Relaxed structures: amorphous Ge23As9Se68

A learned potential made each cell by melting and quenching, and DFT then relaxed it at 0 K.

A cell of the glass, with its volume free (As8Ge23Se67), relaxed in r2SCAN+rVV10:
98
Lattice="14.4996 0 0 0 14.4996 0 0 0 14.4996" pbc="T T T"
Se 7.784 9.871 0.073
As 11.769 12.712 0.178
Se 4.521 7.592 0.308
Ge 5.539 9.779 0.297
Se 2.567 2.4 0.514
Ge 6.641 6.546 0.462
As 14.151 10.025 0.486
Se 10.614 5.69 0.658
Ge 11.557 7.863 0.736
Se 1.953 10.474 0.933
Se 13.808 3.7 1.13
Se 6.675 4.243 1.128
Se 13.919 7.737 1.072
Se 5.951 0.089 1.473
Se 9.579 1.994 1.795
As 11.848 1.199 2.057
Se 10.451 9.523 2.11
As 6.914 12.396 2.073
Ge 0.955 2.417 2.237
Se 4.839 11.129 2.151
Se 11.294 13.316 2.432
Se 7.491 7.519 2.456
Se 13.854 11.15 2.874
Se 0.278 0.25 3.021
Ge 7.273 5.254 3.19
Se 6.822 1.345 3.259
Ge 12.048 9.772 3.799
As 4.765 2.473 3.897
Ge 9.802 2.733 4.046
Se 9.451 5.059 4.148
Se 12.092 2.129 4.258
Se 1.586 3.349 4.335
Se 2.23 6.813 4.295
Se 1.119 10.555 4.306
Se 12.872 7.658 4.502
Se 7.169 12.771 4.481
Se 7.489 10.398 4.665
Se 5.577 4.593 4.77
Ge 0.593 8.334 5.009
Ge 1.231 1.113 5.054
Se 3.231 14.331 5.133
Se 11.451 11.267 5.489
Se 8.703 1.691 5.967
Se 4.537 1.505 6.113
Ge 9.32 10.4 6.188
Se 4.311 11.352 6.526
Ge 2.611 6.75 6.673
Se 9.66 8.158 6.88
Se 14.425 1.431 7.016
Se 4.843 7.334 7.133
Se 1.007 8.395 7.334
Se 9.556 3.302 7.406
Se 1.957 4.587 7.489
Se 7.56 4.69 7.495
As 12.03 8.326 7.497
Se 9.071 12.268 7.635
Se 12.35 5.94 7.841
Se 0.368 12.127 7.849
Ge 4.727 9.547 8.034
Ge 2.721 11.98 8.209
Se 3.834 3.82 8.624
Ge 0.732 14.352 8.598
Se 6.895 9.204 8.908
Se 3.08 14.223 8.935
Se 6.595 1.823 9.345
Ge 7.749 11.355 9.374
Se 7.414 5.589 9.615
Se 3.1 10.142 9.655
Se 11.927 8.766 9.92
Se 5.993 12.901 9.879
Se 9.893 0.063 10.07
Ge 12.262 6.478 10.163
Se 14.086 0.768 10.478
Se 3.094 6.88 10.507
As 2.969 4.464 10.784
Ge 6.716 3.661 10.858
Ge 7.883 0.869 11.086
Se 10.6 5.091 11.16
Se 8.981 10.81 11.282
Se 12.428 11.823 11.372
Ge 10.241 12.8 11.604
Se 13.903 5.701 11.698
Se 1.82 12.773 12.031
Ge 14.026 13.453 12.032
Se 6.583 13.595 12.024
Ge 1.355 6.982 12.098
Se 4.784 3.894 12.22
Se 0.623 9.259 12.187
Se 8.208 2.748 12.499
Se 4.647 10.614 12.7
Se 7.605 6.637 12.75
Ge 9.956 6.462 12.997
Se 11.05 8.596 13.046
Ge 2.346 10.706 13.1
As 0.879 3.611 13.741
Se 9.721 13.578 13.785
Se 2.088 5.706 14.009
Se 13.404 14.466 14.086

A cell of the glass, with its volume free (As10Ge23Se69), relaxed in r2SCAN+rVV10:
102
Lattice="14.5421 0 0 0 14.5421 0 0 0 14.5421" pbc="T T T"
Ge 6.166 0.503 0.011
Se 2.054 5.52 0.08
Ge 13.614 12.716 0.113
Ge 4.296 6.234 0.486
As 9.74 4.715 0.612
Se 1.383 13.169 0.555
Se 9.237 11.317 0.688
Se 11.202 10.206 1.448
Se 5.457 4.479 1.573
Se 4.209 8.259 1.71
As 6.405 9.393 1.93
Se 12.58 11.966 2.142
As 7.848 2.179 2.183
As 13.465 4.115 2.199
Se 8.111 7.701 2.199
Se 6.062 0.557 2.367
Se 9.855 0.783 2.529
Se 13.628 1.758 2.644
Se 11.044 4.451 2.586
As 1.574 11.851 2.586
Se 3.946 12.258 3.044
Se 9.069 13.232 3.185
Se 2.415 3.281 3.304
Ge 4.365 4.62 3.643
Se 0.135 8.843 3.952
Se 6.368 9.846 4.349
Ge 8.321 8.513 4.422
Se 0.904 13.422 4.361
Se 13.712 4.965 4.514
Se 4.006 6.825 4.474
Se 10.3 9.832 4.76
As 12.616 2.038 4.857
Ge 3.184 13.304 5.084
Se 7.984 13.706 5.23
Ge 1.121 3.682 5.272
Se 9.308 2.81 5.377
Se 5.72 3.846 5.44
Ge 0.87 7.006 5.446
Se 3.956 0.98 5.524
As 1.278 10.274 5.453
Se 11.924 14.352 5.498
Se 8.602 6.51 5.734
Ge 9.717 0.562 6.07
Se 0.063 1.772 6.173
Ge 4.36 5.537 6.441
Se 3.597 11.948 7.019
Se 2.283 8.641 7.083
Ge 9.859 10.126 7.059
Se 14.086 10.922 7.058
Se 2.259 4.544 7.218
Se 13.518 6.978 7.217
Se 5.261 0.651 7.45
Se 7.556 9.688 7.596
As 8.867 3.295 7.697
Ge 7.684 7.291 7.745
Se 10.536 12.321 7.722
Se 11.038 4.34 8.094
Ge 0.069 8.844 8.069
Se 5.377 6.748 8.203
Se 9.24 0.984 8.347
Se 11.196 8.775 8.466
Ge 3.627 13.819 8.508
Se 1.355 14.46 8.56
Se 14.253 3.177 9.848
Se 7.256 12.209 9.826
Se 8.278 6.419 9.897
Ge 9.635 11.931 9.873
Se 12.599 1.514 10.113
Ge 10.39 5.349 10.125
Ge 1.496 1.648 10.191
Se 3.099 6.697 10.234
Se 3.595 2.726 10.271
Se 0.278 9.091 10.41
Se 10.403 9.765 10.515
As 0.809 6.755 10.822
Se 12.159 6.78 10.819
Se 4.17 13.263 10.759
Se 13.393 12.547 11.009
Se 6.942 1.412 11.112
Se 5.951 9.467 11.408
Ge 4.634 0.961 11.472
Se 10.092 13.597 11.522
Ge 7.705 13.732 11.571
Se 9.458 3.811 11.687
Ge 13.466 0.205 11.939
Ge 4.265 7.902 11.955
Se 1.114 0.911 12.411
Se 13.114 11.166 12.916
Se 5.515 6.148 13.019
Se 7.529 8.604 13.053
Se 9.176 10.276 13.075
Ge 12.281 6.376 13.162
Ge 1.207 7.276 13.23
Se 2.668 9.127 13.193
Se 13.007 4.129 13.413
As 10.855 3.133 13.562
Se 6.738 12.936 13.617
Se 4.061 1.196 13.756
Se 12.477 0.196 14.09
Se 7.739 2.245 14.271
Se 10.259 6.858 14.258
Se 13.708 7.911 14.259

A cell of the glass, with its volume free (As8Ge23Se67), relaxed in r2SCAN+rVV10:
98
Lattice="14.4896 0 0 0 14.4896 0 0 0 14.4896" pbc="T T T"
Se 2.842 1.646 0.116
Ge 3.132 4.011 0.057
Ge 13.516 12.241 0.295
Ge 10.873 5.163 0.424
Se 1.245 5.255 0.626
Se 11.706 11.029 0.739
Se 12.38 3.36 0.84
Se 5.232 6.688 1.095
Se 5.963 0.308 1.234
Se 9.804 0.343 1.371
Se 4.892 4.42 1.639
Se 1.352 1.6 1.92
Se 0.689 12.211 2.005
Ge 7.836 1.094 2.446
Ge 11.222 1.984 2.359
Se 10.857 6.339 2.45
Se 13.687 8.544 2.535
Se 8.097 3.475 2.621
As 8.655 7.296 2.578
As 1.71 4.924 3.001
Se 9.458 9.526 3.047
Se 5.861 11.34 3.14
Se 13.099 0.769 3.183
Ge 5.52 13.663 3.293
Ge 13.943 10.706 3.377
As 3.082 1.732 3.636
Se 13.91 5.258 3.69
Se 2.399 7.068 3.875
Se 9.97 3.125 4.035
Se 3.351 13.898 4.23
Se 11.937 11.681 4.256
Se 7.314 0.123 4.547
As 0.094 7.451 4.518
As 4.206 10.616 4.757
Se 8.356 6.793 4.959
Se 5.435 8.553 5.117
Se 1.532 2.463 5.34
Ge 9.524 8.842 5.306
Ge 12.527 0.664 5.446
Se 0.67 10.542 5.469
Se 10.396 14.177 5.795
Se 5.147 2.863 6.081
Se 11.595 8.042 6.22
Ge 13.299 11.848 6.186
Se 14.331 13.981 6.429
Se 12.204 2.765 6.492
Se 8.684 10.632 6.575
Ge 6.466 9.781 6.863
Se 4.919 11.565 6.893
Ge 3.095 2.352 7.15
Se 8.685 3.28 7.182
Ge 10.307 1.529 7.31
Se 0.847 5.149 7.479
Ge 6.629 2.286 7.833
Se 12.163 11.513 8.243
Ge 12.09 9.163 8.258
Se 2.984 0.348 8.374
Se 14.398 8.472 8.42
Se 6.944 0.028 8.456
Se 2.449 3.99 8.791
Se 6.915 8.428 8.766
Ge 14.117 6.231 9.232
As 0.846 1.139 9.287
Se 11.823 5.523 9.287
Se 10.705 0.481 9.365
Se 3.287 7.599 9.549
Se 5.86 3.163 9.899
Se 0.04 13.472 10.071
Se 11.12 8.5 10.344
Ge 5.177 8.79 10.306
As 9.784 2.365 10.543
Se 8.01 12.11 10.526
Ge 6.603 1.013 10.632
Se 4.251 10.933 10.618
Se 0.377 9.984 11.071
Ge 1.805 8.056 11.343
Se 0.543 6.016 11.379
Se 1.482 1.858 11.543
Se 11.159 10.546 11.528
Ge 11.342 5.032 11.612
Ge 5.974 12.173 11.694
Se 9.009 5.493 11.756
Se 4.905 14.318 11.759
Se 11.665 2.72 11.99
As 8.831 10.314 11.997
Se 8.406 1.191 12.139
Se 6.348 7.715 12.089
Ge 0.673 14.242 12.206
Se 4.022 4.623 12.446
Se 2.303 12.751 13.186
Ge 4.569 6.761 13.285
Se 0.807 10.933 13.301
Se 12.229 6.356 13.356
Se 2.771 8.299 13.473
Se 13.328 14.359 13.729
Se 6.279 11.212 13.851
Se 8.741 4.611 13.953
Se 8.629 11.465 14.106

A cell of the glass, with its volume free (As10Ge23Se69), relaxed in r2SCAN+rVV10:
102
Lattice="14.4951 0 0 0 14.4951 0 0 0 14.4951" pbc="T T T"
Se 8.514 7.765 0.021
Se 0.157 9.919 0.008
Ge 13.583 1.284 0.239
Se 2.905 5.202 0.36
As 4.405 13.991 0.706
Se 6.524 0.514 1.231
Se 7.726 4.226 1.213
Ge 8.492 10.04 1.258
Se 13.219 13.641 1.271
Se 13.657 3.301 1.513
Se 10.911 13.5 1.482
As 11.524 4.469 1.638
Se 5.115 11.884 1.751
Ge 8.043 6.52 1.873
Se 12.733 6.55 1.905
Se 10.921 10.05 1.889
Se 2.029 6.044 2.473
Se 4.2 2.842 2.605
As 7.043 13.021 2.572
Se 5.63 6.582 2.694
Ge 6.13 4.17 2.952
Ge 11.176 8.034 3.013
Se 9.29 1.557 3.327
Se 0.701 10.569 3.348
Se 2.195 13.939 3.472
Se 6.828 9.691 3.665
Se 9.394 6.629 3.799
Ge 10.718 14.198 3.767
Ge 2.762 4.273 3.885
Se 12.827 0.231 4.711
Se 6.366 13.726 4.784
Se 0.985 3.079 4.927
Ge 14.167 9.089 4.902
Ge 5.084 7.047 5.02
As 1.091 12.365 5.036
Ge 4.008 13.88 5.016
Se 0.639 6.88 5.079
Se 3.901 9.066 5.054
Se 6.906 3.948 5.188
Se 11.867 8.722 5.218
Ge 8.947 2.74 5.358
As 8.101 9.231 5.529
Se 9.845 12.811 5.496
Se 10.994 3.876 5.812
Se 3.849 5.185 5.818
Se 3.184 12.027 6.238
Se 4.298 1.39 6.297
Ge 2.106 8.182 6.434
Se 6.853 7.224 6.631
Ge 11.743 13.744 6.604
Ge 2.088 1.995 6.773
Se 0.547 9.902 6.98
Se 0.594 0.216 7.276
Se 7.372 10.72 7.338
Se 10.051 5.29 7.423
Se 8.24 1.843 7.491
As 5.605 9.234 7.94
Se 12.964 12.184 7.899
Se 11.479 0.834 8.321
Se 2.883 7.296 8.49
Se 2.152 3.385 8.72
Ge 9.084 3.61 8.86
Se 13.761 6.366 8.934
Se 1.951 13.713 8.915
Se 5.502 4.647 9.059
Se 11.879 9.277 9.097
Se 5.337 0.738 9.65
Se 9.856 12.477 9.694
Ge 4.202 2.802 9.792
Se 4.675 11.187 9.815
As 12.096 13.5 9.778
Ge 1.04 7.491 10.027
Se 6.212 8.004 9.954
As 11.843 7.129 10.187
Se 7.463 4.48 10.327
Se 10.956 3.449 10.379
Se 6.839 12.018 10.382
Se 0.913 9.806 10.591
Ge 10.673 10.506 10.727
As 4.436 9.093 11.135
Se 1.038 13.981 11.075
Se 9 8.998 11.372
Se 2.172 6.093 11.593
Se 8.322 0.213 11.941
Ge 1.062 1.806 11.871
Ge 5.961 0.604 11.954
Se 3.506 3.031 12.104
Ge 13.772 9.688 12.314
Ge 7.513 10.65 12.29
Se 12.771 7.552 12.4
Se 12.171 11.417 12.359
Se 12.456 1.261 12.64
Ge 10.655 2.843 12.677
Se 4.569 13.421 12.85
Se 5.637 2.669 13.104
Se 5.529 9.668 13.151
Se 8.79 1.744 13.674
Se 11.025 4.904 13.77
As 1.157 6.465 13.768
Se 8.698 11.816 13.87
Se 1.338 0.914 14.191
Se 2.108 8.642 14.298

A cell of the glass, with its volume free (As8Ge23Se67), relaxed in r2SCAN+rVV10:
98
Lattice="14.4971 0 0 0 14.4971 0 0 0 14.4971" pbc="T T T"
As 7.982 2.88 0.137
Se 6.095 4.465 0.186
Se 11.624 6.492 0.307
Se 1.052 6.31 0.464
Se 9.264 9.05 0.535
Se 7.401 6.398 0.661
Se 10.036 12.774 0.67
Se 13.126 9.599 1.14
Ge 4.945 10.743 1.175
Ge 8.4 11.134 1.35
Se 1.606 0.671 1.512
Se 5.696 0.824 1.926
As 11.151 8.357 1.884
Se 3.855 7.606 2.017
Se 13.693 3.5 2.368
Ge 3.616 14.333 2.53
Ge 0.609 5.391 2.603
Se 5.75 9.107 2.707
Se 3.709 11.995 2.765
Se 13.132 13.643 2.812
Ge 10.867 12.958 2.855
Se 2.618 4.308 3.303
Se 7.672 11.155 3.504
Se 10.069 3.488 3.608
Ge 4.277 6.005 3.636
Se 6.362 4.821 3.652
Se 11.155 10.824 3.914
Se 13.984 6.969 4.002
Se 0.627 10.271 4.097
Se 9.265 14.077 4.238
Ge 12.347 3.71 4.276
Ge 13.315 11.78 4.3
Se 1.124 1.086 4.845
Se 3.281 0.142 4.896
Se 8.38 7.675 4.972
Ge 10.201 1.579 5.053
Se 13.099 5.519 5.627
Ge 6.681 6.112 5.616
Se 12.499 1.803 5.686
Se 4.48 7.01 5.808
Se 6.261 13.807 5.84
As 1.465 3.158 6.067
Ge 0.871 10.799 6.399
Se 3.818 3.111 6.567
Se 13.658 12.435 6.562
Ge 8.134 9.197 6.816
Se 5.978 10.121 6.804
Se 3.105 11.425 6.87
Se 9.366 11.226 7.021
Se 8.953 1.811 7.053
As 9.26 4.202 7.138
Ge 7.185 12.126 7.247
Se 6.956 4.732 7.541
As 5.752 0.485 7.924
Se 0.724 9.021 7.991
Se 0.678 2.082 8.175
Se 3.394 4.716 8.258
Se 8.938 7.658 8.392
Se 3.546 14.21 8.572
Ge 2.847 9.852 8.671
As 12.229 4.116 8.864
Se 4.185 7.944 9.173
Se 7.065 13.401 9.236
Se 12.142 7.653 9.392
Ge 2.356 2.987 9.548
Se 9.945 4.444 9.467
Se 12.651 1.846 10.023
Se 13.675 11.328 10.138
Se 13.396 5.78 10.232
Se 3.782 1.242 10.35
Ge 7.988 8.001 10.511
Se 3.149 10.992 10.74
Se 7.022 10.138 10.752
Se 10.519 13.41 10.759
Ge 12.864 9.27 11.015
Ge 4.786 9.298 11.054
Se 6.504 6.243 11.245
As 10.544 1.231 11.287
Se 1.272 4.017 11.462
Ge 14.213 2.32 11.893
Se 9.806 7.444 11.949
As 12.369 12.332 11.945
Se 0.558 0.154 12.23
Se 0.089 8.196 12.276
Se 11.117 10.278 12.262
Se 7.249 1.309 12.932
Se 9.371 4.028 13.048
Ge 8.176 6.077 12.957
Se 4.496 8.198 13.145
Se 4.016 13.463 13.379
Se 11.509 1.118 13.531
Se 3.682 2.558 13.46
Se 12.711 3.118 13.522
Ge 2.338 0.616 13.757
Ge 5.274 0.852 14.092
Se 3.247 9.882 14.213
Se 6.655 11.604 14.293
Ge 13.64 7.651 14.409

A cell of the glass, with its volume free (As10Ge23Se69), relaxed in r2SCAN+rVV10:
102
Lattice="14.7083 0 0 0 14.7083 0 0 0 14.7083" pbc="T T T"
Se 10.381 1.635 0.139
Se 10.537 7.905 0.227
Ge 4.224 5.236 0.303
Se 3.314 0.489 0.54
Se 1.108 14.297 0.594
Se 6.835 0.386 0.786
Ge 12.694 6.933 0.753
Se 12.649 13.375 0.767
Ge 10.85 3.786 0.924
Se 8.88 5.148 0.952
As 12.062 11.054 1.23
Se 14.167 9.872 1.497
Se 8.486 12.085 1.531
Ge 6.253 2.557 1.628
Se 2.32 4.738 1.674
Se 5.524 6.411 1.91
Se 5.577 9.946 2.276
Ge 4.502 12.444 2.287
Se 8.035 3.761 2.654
Ge 7.576 13.966 2.747
As 13.671 4.381 2.852
Se 11.546 3.26 3.133
Se 12.978 6.717 3.097
Ge 7.777 10.494 3.116
Ge 3.549 6.107 3.173
Se 9.104 8.538 3.161
As 12.526 13.808 3.175
Se 4.604 2.164 3.3
Se 2.26 8.076 3.274
Se 12.115 11.479 3.634
Se 9.367 0.506 3.677
Se 2.778 11.595 3.98
Se 0.856 0.917 4.065
Ge 3.909 9.569 4.061
Se 0.019 13.415 4.052
Se 5.868 13.342 4.185
Se 14.449 4.023 5.146
As 13.647 1.736 5.214
Ge 5.202 3.421 5.218
Se 3.961 5.451 5.412
Se 8.072 11.219 5.351
Ge 9.231 9.147 5.488
Se 7.537 3.525 5.708
Ge 9.512 0.101 6.011
Se 11.395 5.32 6.085
Se 4.737 8.885 6.19
Se 11.349 9.099 6.519
Se 11.248 13.294 6.612
Se 8.104 7.501 6.792
Se 10.587 2.034 6.888
Se 1.192 10.263 6.994
Se 5.068 11.021 7.003
Se 4.508 2.186 7.133
Ge 10.358 7.055 7.304
As 2.818 12.028 7.283
Se 7.526 14.51 7.266
Se 14.14 1.134 7.489
Ge 6.867 2.094 7.497
Se 14.303 6.614 7.688
As 11.924 0.392 8.124
As 12.586 4.96 8.145
Ge 0.831 9.671 9.284
Se 10.942 6.247 9.447
Se 7.232 3.179 9.565
Se 1.807 4.025 9.73
Ge 0.791 6.177 9.682
Se 9.568 9.683 9.726
Se 3.378 12.239 9.678
Se 2.338 7.923 9.917
Se 5.777 8.735 9.915
Se 13.283 9.139 9.942
Se 13.918 12.906 9.858
As 9.563 2.814 10.132
Se 6.903 12.464 10.11
Ge 1.247 11.763 10.449
Ge 7.429 10.235 10.646
Se 13.522 1.979 10.773
Se 6.701 6.839 11.062
Ge 13.325 11.112 11.334
Se 9.467 0.746 11.446
Se 4.77 5.586 11.368
Ge 0.28 3.721 11.54
Se 14.016 5.891 11.535
Se 2.039 0.045 11.628
Se 5.727 0.593 11.937
Ge 10.096 9.695 12.025
Se 9.402 4.213 12.106
As 6.816 13.174 12.427
Se 10.883 7.549 12.619
Se 11.417 11.573 12.647
Se 0.618 11.219 12.674
Se 13.048 0.844 12.786
Se 7.94 10.058 12.983
Se 3.478 6.483 13.123
Ge 3.882 14.355 13.069
As 8.653 2.188 13.232
Se 4.739 12.139 13.231
Ge 0.62 0.832 13.363
Se 1.24 3.141 13.611
Se 5.498 3.407 14.234
Se 12.662 4.766 14.438
Se 14.285 8.356 14.403
